Relaxed structures from a DFT study of the Hf vacancy on Hf/Si-terminated FeB-type HfSi(001)

They can include metastable forms and reference structures, such as a clean host or a free molecule. Learned potentials proposed many of the starting structures, and made any amorphous part.

A slab (Hf47Si48), relaxed in r2SCAN with the first 36 atoms held:
95
Lattice="11.3133 -6.8676 0 11.3133 6.8676 0 0 0 24" pbc="T T F"
Hf 4.714 -1.205 6.5
Hf 8.485 -1.205 6.5
Hf 12.256 -1.205 6.5
Hf 16.027 -1.205 6.5
Hf 19.798 -1.205 6.5
Hf 12.256 5.662 6.5
Si 6.599 -3.139 6.57
Si 10.37 -3.139 6.57
Si 14.142 -3.139 6.57
Si 6.599 3.729 6.57
Si 10.37 3.729 6.57
Si 14.142 3.729 6.57
Si 2.828 0.295 7.728
Si 6.599 0.295 7.728
Si 10.37 0.295 7.728
Si 14.142 0.295 7.728
Si 17.913 0.295 7.728
Si 21.684 0.295 7.728
Hf 8.485 -4.639 7.798
Hf 12.256 -4.639 7.798
Hf 4.714 2.229 7.798
Hf 8.485 2.229 7.798
Hf 12.256 2.229 7.798
Hf 16.027 2.229 7.798
Hf 6.599 -2.229 9.113
Hf 10.37 -2.229 9.113
Hf 14.142 -2.229 9.113
Hf 17.913 -2.229 9.113
Hf 10.371 4.639 9.113
Hf 14.142 4.639 9.113
Si 0.943 -0.295 9.183
Si 4.714 -0.295 9.183
Si 8.485 -0.295 9.183
Si 12.256 -0.295 9.183
Si 16.027 -0.295 9.183
Si 19.798 -0.295 9.183
Si 8.484 -3.731 10.322
Si 12.249 -3.731 10.33
Si 16.03 -3.737 10.293
Si 8.493 3.121 10.322
Si 12.255 3.111 10.328
Si 16.023 3.131 10.319
Hf 10.366 -5.654 10.386
Hf 2.825 1.216 10.385
Hf 6.596 1.206 10.383
Hf 10.37 1.173 10.424
Hf 14.153 1.19 10.412
Hf 17.908 1.205 10.386
Hf 16.061 -1.219 11.721
Si 6.599 -3.141 11.771
Si 10.363 -3.137 11.79
Si 14.161 -3.144 11.754
Hf 4.703 -1.223 11.753
Hf 8.469 -1.209 11.768
Hf 12.283 -1.242 11.806
Hf 19.801 -1.232 11.756
Si 6.603 3.704 11.771
Si 10.378 3.691 11.797
Si 14.132 3.712 11.785
Hf 12.246 5.636 11.76
Hf 4.68 2.194 12.942
Hf 8.479 -4.669 12.972
Hf 12.228 -4.693 12.985
Si 14.187 0.25 13.039
Si 2.813 0.257 12.954
Si 6.567 0.288 12.961
Si 17.921 0.287 12.961
Si 21.674 0.264 12.965
Hf 12.282 2.131 13.004
Hf 8.477 2.183 12.994
Hf 16.052 2.235 12.972
Si 10.384 0.217 13.072
Si 13.87 -2.856 14.233
Hf 10.274 -2.29 14.326
Hf 6.588 -2.249 14.306
Hf 17.981 -2.232 14.265
Hf 10.372 4.586 14.32
Hf 14.131 4.592 14.311
Si 16.016 -0.378 14.488
Si 0.936 -0.293 14.579
Si 4.676 -0.261 14.556
Si 8.432 -0.251 14.592
Si 19.799 -0.277 14.566
Si 15.874 -3.392 15.437
Hf 2.793 1.475 15.44
Hf 6.469 1.543 15.421
Hf 14.252 1.452 15.441
Hf 10.341 -5.471 15.475
Hf 17.877 1.396 15.451
Hf 10.27 1.457 15.488
Si 8.447 -3.686 15.594
Si 12.257 3.104 15.582
Si 8.448 3.248 15.643
Si 16.052 3.248 15.617
Si 12.152 -3.59 15.692
